Relaxed surfaces of GaO (Pnnm)

Miller indices refer to the conventional cell with roughly a = 4.8 Å, b = 8.1 Å, c = 3.1 Å. A slab's termination, or an adsorbate's site, needn't be the most stable one. Unless it was free, the lattice is the bulk crystal's, which may come from another functional.

A (110) slab (12 Ga and 12 O atoms), relaxed in r2SCAN with the first 8 atoms held:
24
Lattice="3.0821 0 0 0 9.561 0 0 0 25.8668" pbc="T T F"
O 1.541 8.685 11.162
Ga 0 8.434 12.225
Ga 1.541 3.764 12.411
O 0 4.816 12.701
O 0 0.522 13.166
Ga 1.541 1.575 13.456
Ga 0 6.465 13.642
O 1.541 6.214 14.704
O 1.541 6.582 7.064
Ga 0 6.646 7.936
O 0 2.992 8.467
O 0 8.41 8.777
Ga 1.541 2.139 9.074
Ga 1.541 9.264 9.35
Ga 0 4.653 9.513
O 1.541 3.741 10.487
O 1.541 1.598 15.38
Ga 0 0.685 16.354
Ga 1.541 5.635 16.516
Ga 1.541 3.2 16.792
O 0 6.49 17.09
O 0 2.346 17.4
Ga 0 8.254 17.93
O 1.541 8.317 18.803

A (100) slab (12 Ga and 12 O atoms), relaxed in r2SCAN:
24
Lattice="3.0821 0 0 0 8.2262 0 0 0 27.91" pbc="T T F"
O 1.541 2.021 6.93
Ga 0 1.435 7.597
Ga 0 7.255 8.282
O 1.541 6.282 8.786
O 0 2.048 9.459
Ga 1.541 2.818 10.194
Ga 1.541 5.236 10.406
O 0 6.051 11.153
O 1.541 1.943 11.891
Ga 0 1.165 12.652
Ga 0 6.966 12.825
O 1.541 6.181 13.586
O 0 2.068 14.324
Ga 1.541 2.853 15.085
Ga 1.541 5.278 15.258
O 0 6.056 16.019
O 1.541 1.938 16.757
Ga 0 1.123 17.504
Ga 0 6.931 17.716
O 1.541 6.161 18.451
O 0 2.168 19.124
Ga 1.541 3.142 19.628
Ga 1.541 5.548 20.313
O 0 6.134 20.98

A (011) slab (16 Ga and 16 O atoms), relaxed in r2SCAN:
32
Lattice="4.8726 0 0 0 8.7847 0 0 0 24.1057" pbc="T T F"
O 0.632 1.724 7.142
O 1.804 6.116 7.142
Ga 2.206 2.427 7.569
Ga 0.23 6.819 7.569
Ga 4.8 0.374 8.11
Ga 2.509 4.767 8.11
O 3.055 0.976 8.465
O 4.254 5.368 8.465
O 0.649 0.369 9.91
O 1.787 4.762 9.91
Ga 2.375 1.1 10.23
Ga 0.062 5.492 10.23
Ga 2.471 3.41 11.03
Ga 4.838 7.802 11.03
O 4.213 4.127 11.318
O 3.096 8.52 11.318
O 1.777 3.643 12.787
O 0.66 8.035 12.787
Ga 0.034 4.36 13.075
Ga 2.402 8.753 13.075
Ga 2.498 2.278 13.876
Ga 4.811 6.67 13.876
O 4.224 3.009 14.196
O 3.085 7.401 14.196
O 1.817 2.402 15.641
O 0.619 6.794 15.641
Ga 0.072 3.003 15.996
Ga 2.364 7.396 15.996
Ga 2.666 0.951 16.536
Ga 4.643 5.343 16.536
O 4.24 1.654 16.964
O 3.068 6.046 16.964

A (210) slab (40 Ga and 40 O atoms), relaxed in r2SCAN with the first 32 atoms held:
80
Lattice="6.1643 0 0 0 17.1588 0 0 0 24.7265" pbc="T T F"
O 1.541 7.641 10.275
O 4.623 7.641 10.275
Ga 1.541 12.718 10.267
Ga 4.623 12.718 10.267
O 0 16.045 10.327
O 3.082 16.045 10.327
Ga 0 2.511 10.749
Ga 3.082 2.511 10.749
Ga 0 0.256 11.642
Ga 3.082 0.256 11.642
O 0 3.881 12.064
O 3.082 3.881 12.064
Ga 1.541 7.208 12.124
Ga 4.623 7.208 12.124
O 1.541 12.286 12.116
O 4.623 12.286 12.116
Ga 1.541 4.83 12.603
Ga 4.623 4.83 12.603
O 1.541 16.912 12.611
O 4.623 16.912 12.611
O 0 8.158 12.663
O 3.082 8.158 12.663
Ga 0 11.783 13.085
Ga 3.082 11.783 13.085
Ga 0 9.527 13.978
Ga 3.082 9.527 13.978
O 0 13.152 14.4
O 3.082 13.152 14.4
O 1.541 4.398 14.452
O 4.623 4.398 14.452
Ga 1.541 16.48 14.46
Ga 4.623 16.48 14.46
Ga 3.082 16.673 6.73
O 1.541 10.929 7.448
O 4.623 10.929 7.448
O 3.082 1.963 7.471
O 0 1.755 7.683
Ga 1.565 2.881 7.879
Ga 4.599 2.881 7.879
Ga 1.526 5.372 7.911
Ga 4.639 5.372 7.911
O 1.551 16.176 8.055
O 4.613 16.176 8.055
Ga 0 17.064 8.066
O 3.082 6.343 8.159
O 0 6.385 8.157
Ga 3.082 10.512 8.248
Ga 0 10.512 8.25
Ga 0 8.217 9.289
Ga 3.082 8.206 9.283
Ga 1.58 15.122 9.7
Ga 4.585 15.122 9.7
O 1.54 3.029 9.774
O 4.624 3.029 9.774
O 0 11.787 9.786
O 3.082 11.778 9.788
O 0 0.261 14.938
O 3.082 0.251 14.941
O 1.542 9.01 14.953
O 4.622 9.01 14.953
Ga 1.503 14.075 15.026
Ga 4.662 14.075 15.026
Ga 0 3.833 15.443
Ga 3.082 3.821 15.438
Ga 0 1.527 16.479
Ga 3.082 1.527 16.477
O 0 5.695 16.568
O 3.082 5.653 16.57
Ga 3.082 12.133 16.66
O 1.531 13.021 16.671
O 4.633 13.021 16.671
Ga 1.556 6.666 16.815
Ga 4.608 6.666 16.815
Ga 1.517 9.158 16.848
Ga 4.648 9.158 16.848
O 3.082 10.284 17.044
O 1.541 1.11 17.278
O 4.623 1.11 17.278
O 0 10.076 17.256
Ga 0 12.524 17.996
